Relaxed structures from a DFT study of monolayer GaSe-type AlS on a polar monolayer of α-In2Se3; 2×2 on √3×√3 cells, rotated by 30°, the polar layer strained to fit

They can include metastable forms, forms that only their symmetry keeps from distorting, and reference structures, such as a clean host or a free molecule. Many lattices were held, and may come from another functional.

A free-standing sheet (2 In and 3 Se atoms), relaxed in r2SCAN+rVV10 with the lattice free:
5
Lattice="3.4881 -2.0138 0 3.4881 2.0138 0 0 0 21" pbc="T T F"
Se 0 0 7.123
In 2.325 0 8.367
Se 2.325 0 10.876
In 4.651 0 12.563
Se 0 0 13.877

A free-standing sheet (2 In and 3 Se atoms), relaxed in r2SCAN+rVV10:
5
Lattice="3.557 -2.0537 0 3.557 2.0537 0 0 0 21" pbc="T T F"
Se 0 0 7.173
In 2.371 0 8.373
Se 2.371 0 10.886
In 4.743 0 12.548
Se 0 0 13.827

A free-standing sheet (2 In and 3 Se atoms), relaxed in rev-vdW-DF2 with the lattice free:
5
Lattice="3.5131 -2.0283 0 3.5131 2.0283 0 0 0 21" pbc="T T F"
Se 0 0 7.084
In 2.342 0 8.351
Se 2.342 0 10.89
In 4.684 0 12.573
Se 0 0 13.91

A free-standing sheet (2 In and 3 Se atoms), relaxed in rev-vdW-DF2:
5
Lattice="3.5663 -2.059 0 3.5663 2.059 0 0 0 21" pbc="T T F"
Se 0 0 7.126
In 2.378 0 8.359
Se 2.378 0 10.9
In 4.755 0 12.564
Se 0 0 13.874

A free-standing sheet (8 Al, 6 In, 8 S and 9 Se atoms), loosely relaxed in rev-vdW-DF2:
31
Lattice="6.1771 -3.5663 0 6.1771 3.5663 0 0 0 29" pbc="T T F"
Se 8.234 -2.377 7.063
Se 6.179 1.19 7.063
Se 10.295 1.187 7.063
In 0 0 8.297
In 4.118 0 8.292
In 8.236 0 8.297
Se 0 0 10.842
Se 4.118 0 10.833
Se 8.236 0 10.841
In 6.178 -1.189 12.5
In 10.295 -1.188 12.5
In 8.236 2.377 12.5
Se 4.118 -2.37 13.814
Se 2.065 1.185 13.814
Se 6.171 1.185 13.814
S 7.192 -1.775 17.22
S 4.118 0 17.187
S 10.295 -0.017 17.22
S 7.221 1.792 17.22
Al 3.104 -1.783 18.278
Al 0 0 18.287
Al 6.169 0.013 18.278
Al 3.081 1.77 18.278
Al 3.095 -1.783 20.869
Al 0 0 20.873
Al 6.173 0.005 20.869
Al 3.086 1.777 20.869
S 7.204 -1.779 21.936
S 4.118 0 21.945
S 10.293 -0.005 21.936
S 7.212 1.784 21.936

A free-standing sheet (8 Al, 6 In, 8 S and 9 Se atoms), loosely relaxed in rev-vdW-DF2:
31
Lattice="6.1771 -3.5663 0 6.1771 3.5663 0 0 0 29" pbc="T T F"
Se 2.061 -1.188 7.064
Se 6.175 -1.188 7.064
Se 4.118 2.375 7.064
In 8.234 -2.376 8.297
In 6.179 1.19 8.297
In 10.295 1.186 8.297
Se 8.231 -2.374 10.84
Se 6.183 1.192 10.84
Se 10.295 1.182 10.84
In 0 0 12.508
In 4.118 0 12.487
In 8.236 0 12.508
Se 2.071 -1.182 13.815
Se 6.165 -1.182 13.815
Se 4.118 2.364 13.815
S 7.221 -1.792 17.218
S 4.118 0 17.188
S 10.295 0.017 17.218
S 7.192 1.775 17.218
Al 3.081 -1.771 18.277
Al 0 0 18.285
Al 6.17 -0.013 18.277
Al 3.103 1.783 18.277
Al 3.086 -1.778 20.867
Al 0 0 20.871
Al 6.174 -0.005 20.867
Al 3.095 1.783 20.867
S 7.212 -1.784 21.935
S 4.118 0 21.943
S 10.293 0.005 21.935
S 7.204 1.779 21.935

A free-standing sheet (8 Al, 6 In, 8 S and 9 Se atoms), relaxed in r2SCAN+rVV10:
31
Lattice="6.161 -3.557 0 6.161 3.557 0 0 0 29" pbc="T T F"
Se 0 0 7.088
Se 4.107 0 7.098
Se 8.215 0 7.088
In 6.164 -1.188 8.291
In 10.268 -1.182 8.291
In 8.211 2.369 8.291
Se 6.162 -1.186 10.804
Se 10.268 -1.185 10.804
Se 8.214 2.371 10.804
In 8.207 -2.367 12.465
In 6.169 1.19 12.465
In 10.268 1.177 12.465
Se 4.107 0 13.721
Se 0 0 13.756
Se 8.215 0 13.757
S 7.188 -1.778 17.212
S 10.268 0 17.212
S 7.188 1.778 17.212
S 4.107 0 17.274
Al 9.234 -1.765 18.28
Al 0 0 18.263
Al 6.176 0 18.28
Al 9.234 1.766 18.28
Al 9.237 -1.771 20.866
Al 0 0 20.859
Al 6.17 0 20.866
Al 9.237 1.771 20.866
S 7.186 -1.782 21.919
S 4.107 0 21.898
S 10.272 0 21.919
S 7.186 1.782 21.919

A free-standing sheet (8 Al, 6 In, 8 S and 9 Se atoms), loosely relaxed in rev-vdW-DF2:
31
Lattice="6.1771 -3.5663 0 6.1771 3.5663 0 0 0 29" pbc="T T F"
Se 2.06 -1.188 7.046
Se 6.176 -1.188 7.046
Se 4.118 2.376 7.046
In 0 0 8.356
In 4.118 0 8.359
In 8.236 0 8.356
Se 8.234 -2.376 10.02
Se 6.179 1.19 10.02
Se 10.295 1.186 10.02
In 8.234 -2.377 12.562
In 6.179 1.19 12.562
In 10.295 1.187 12.562
Se 2.065 -1.186 13.796
Se 6.172 -1.186 13.796
Se 4.118 2.371 13.796
S 7.22 -1.791 17.234
S 4.118 0 17.204
S 10.295 0.016 17.234
S 7.193 1.775 17.234
Al 3.082 -1.771 18.294
Al 0 0 18.302
Al 6.17 -0.012 18.294
Al 3.102 1.783 18.294
Al 3.086 -1.778 20.885
Al 0 0 20.889
Al 6.174 -0.005 20.885
Al 3.094 1.783 20.885
S 7.211 -1.784 21.953
S 4.118 0 21.96
S 10.293 0.004 21.953
S 7.204 1.779 21.953

A free-standing sheet (8 Al, 6 In, 8 S and 9 Se atoms), loosely relaxed in rev-vdW-DF2:
31
Lattice="6.1771 -3.5663 0 6.1771 3.5663 0 0 0 29" pbc="T T F"
Se 0 0 7.045
Se 8.236 0 7.044
Se 4.118 0 7.051
In 8.235 -2.377 8.357
In 6.179 1.189 8.357
In 10.295 1.187 8.357
Se 6.181 -1.191 10.021
Se 10.295 -1.185 10.021
Se 8.233 2.375 10.021
In 6.187 -1.194 12.563
In 10.294 -1.178 12.563
In 8.227 2.371 12.563
Se 0 0 13.812
Se 4.118 0 13.768
Se 8.236 0 13.815
S 7.207 -1.783 17.217
S 10.295 0 17.217
S 7.207 1.783 17.217
S 4.118 0 17.274
Al 9.259 -1.771 18.305
Al 0 0 18.289
Al 6.191 0 18.305
Al 9.259 1.771 18.305
Al 9.262 -1.777 20.893
Al 0 0 20.886
Al 6.184 0 20.893
Al 9.262 1.777 20.893
S 4.118 0 21.947
S 7.205 -1.786 21.964
S 10.299 0 21.964
S 7.205 1.786 21.964

A free-standing sheet (8 Al, 6 In, 8 S and 9 Se atoms), relaxed in r2SCAN+rVV10:
31
Lattice="6.161 -3.557 0 6.161 3.557 0 0 0 29" pbc="T T F"
Se 8.213 -2.371 7.076
Se 6.162 1.187 7.076
Se 10.268 1.184 7.076
In 2.053 -1.186 8.355
In 6.161 -1.186 8.355
In 4.107 2.372 8.355
Se 0 0 10.023
Se 4.107 0 10.005
Se 8.215 0 10.022
In 0 0 12.537
In 4.107 0 12.515
In 8.215 0 12.536
Se 4.107 -2.359 13.728
Se 2.065 1.18 13.728
Se 6.15 1.179 13.728
S 7.175 -1.771 17.243
S 4.107 0 17.214
S 10.269 -0.015 17.243
S 7.201 1.786 17.243
Al 3.094 -1.778 18.282
Al 0 0 18.291
Al 6.154 0.011 18.282
Al 3.074 1.767 18.282
Al 3.087 -1.777 20.872
Al 0 0 20.876
Al 6.157 0.005 20.872
Al 3.078 1.772 20.872
S 7.185 -1.774 21.92
S 4.107 0 21.93
S 10.266 -0.005 21.92
S 7.193 1.779 21.92

A free-standing sheet (8 Al, 6 In, 8 S and 9 Se atoms), relaxed in rev-vdW-DF2:
31
Lattice="6.1771 -3.5663 0 6.1771 3.5663 0 0 0 29" pbc="T T F"
Se 0 0 7.065
Se 4.118 0 7.079
Se 8.236 0 7.065
In 6.182 -1.191 8.302
In 10.295 -1.183 8.302
In 8.231 2.374 8.302
Se 2.059 -1.188 10.846
Se 6.177 -1.189 10.846
Se 4.118 2.377 10.846
In 8.225 -2.371 12.507
In 6.188 1.194 12.507
In 10.294 1.176 12.507
Se 0 0 13.835
Se 4.118 0 13.792
Se 8.236 0 13.837
S 7.207 -1.783 17.194
S 10.295 0 17.194
S 7.206 1.783 17.194
S 4.118 0 17.264
Al 9.256 -1.767 18.284
Al 0 0 18.265
Al 6.196 0 18.284
Al 9.256 1.767 18.284
Al 9.26 -1.773 20.871
Al 0 0 20.864
Al 6.189 0 20.871
Al 9.26 1.773 20.871
S 7.205 -1.787 21.945
S 4.118 0 21.919
S 10.299 0 21.945
S 7.204 1.787 21.945

A free-standing sheet (8 Al, 6 In, 8 S and 9 Se atoms), relaxed in rev-vdW-DF2:
31
Lattice="6.1771 -3.5663 0 6.1771 3.5663 0 0 0 29" pbc="T T F"
Se 8.235 -2.377 7.05
Se 6.178 1.19 7.05
Se 10.295 1.187 7.05
In 6.178 -1.189 8.361
In 10.295 -1.188 8.361
In 8.235 2.377 8.361
Se 0 0 10.031
Se 4.118 0 10.011
Se 8.236 0 10.031
In 4.118 0 12.55
In 0 0 12.575
In 8.236 0 12.574
Se 4.118 -2.363 13.801
Se 2.072 1.182 13.801
Se 6.164 1.181 13.801
S 7.192 -1.775 17.23
S 4.118 0 17.2
S 10.295 -0.017 17.23
S 7.221 1.792 17.23
Al 3.103 -1.783 18.29
Al 0 0 18.298
Al 6.169 0.013 18.29
Al 3.081 1.77 18.29
Al 3.096 -1.782 20.881
Al 0 0 20.884
Al 6.173 0.006 20.881
Al 3.086 1.776 20.881
S 7.203 -1.779 21.948
S 10.293 -0.005 21.948
S 7.212 1.784 21.948
S 4.118 0 21.958

A free-standing sheet (2 In and 3 Se atoms), relaxed in optB86b-vdW with the lattice free:
5
Lattice="3.505 -2.0236 0 3.505 2.0236 0 0 0 21" pbc="T T F"
Se 0 0 7.082
In 2.337 0 8.353
Se 2.337 0 10.889
In 4.673 0 12.572
Se 0 0 13.911

A free-standing sheet (2 In and 3 Se atoms), relaxed in optB86b-vdW:
5
Lattice="3.5615 -2.0562 0 3.5615 2.0562 0 0 0 21" pbc="T T F"
Se 0 0 7.127
In 2.374 0 8.361
Se 2.374 0 10.9
In 4.749 0 12.563
Se 0 0 13.873

A free-standing sheet (8 Al, 6 In, 8 S and 9 Se atoms), relaxed in optB86b-vdW:
31
Lattice="6.1687 -3.5615 0 6.1687 3.5615 0 0 0 29" pbc="T T F"
Se 0 0 7.064
Se 4.112 0 7.078
Se 8.225 0 7.064
In 6.174 -1.19 8.302
In 10.281 -1.181 8.302
In 8.22 2.371 8.302
Se 2.057 -1.187 10.843
Se 6.168 -1.187 10.843
Se 4.113 2.374 10.843
In 8.214 -2.368 12.503
In 6.18 1.193 12.503
In 10.28 1.175 12.503
Se 0 0 13.831
Se 4.112 0 13.788
Se 8.225 0 13.833
S 7.197 -1.781 17.188
S 10.281 0 17.188
S 7.197 1.781 17.188
S 4.112 0 17.26
Al 9.244 -1.764 18.283
Al 0 0 18.263
Al 6.188 0 18.283
Al 9.243 1.764 18.283
Al 9.247 -1.77 20.869
Al 0 0 20.862
Al 6.181 0 20.869
Al 9.247 1.771 20.869
S 7.195 -1.785 21.946
S 4.112 0 21.92
S 10.286 0 21.946
S 7.194 1.784 21.946

A free-standing sheet (8 Al, 6 In, 8 S and 9 Se atoms), relaxed in optB86b-vdW:
31
Lattice="6.1687 -3.5615 0 6.1687 3.5615 0 0 0 29" pbc="T T F"
Se 8.224 -2.374 7.049
Se 6.17 1.188 7.049
Se 10.281 1.186 7.049
In 6.17 -1.188 8.361
In 10.281 -1.186 8.361
In 8.224 2.374 8.361
Se 0 0 10.029
Se 4.112 0 10.009
Se 8.225 0 10.029
In 4.112 0 12.545
In 0 0 12.57
In 8.225 0 12.57
Se 4.112 -2.359 13.797
Se 2.069 1.18 13.797
Se 6.156 1.179 13.797
S 7.182 -1.772 17.225
S 4.112 0 17.194
S 10.281 -0.017 17.225
S 7.212 1.79 17.225
Al 3.1 -1.781 18.288
Al 0 0 18.296
Al 6.161 0.013 18.288
Al 3.077 1.767 18.288
Al 3.092 -1.78 20.878
Al 0 0 20.882
Al 6.164 0.006 20.878
Al 3.081 1.774 20.878
S 7.193 -1.776 21.949
S 10.279 -0.005 21.949
S 7.202 1.782 21.949
S 4.112 0 21.959
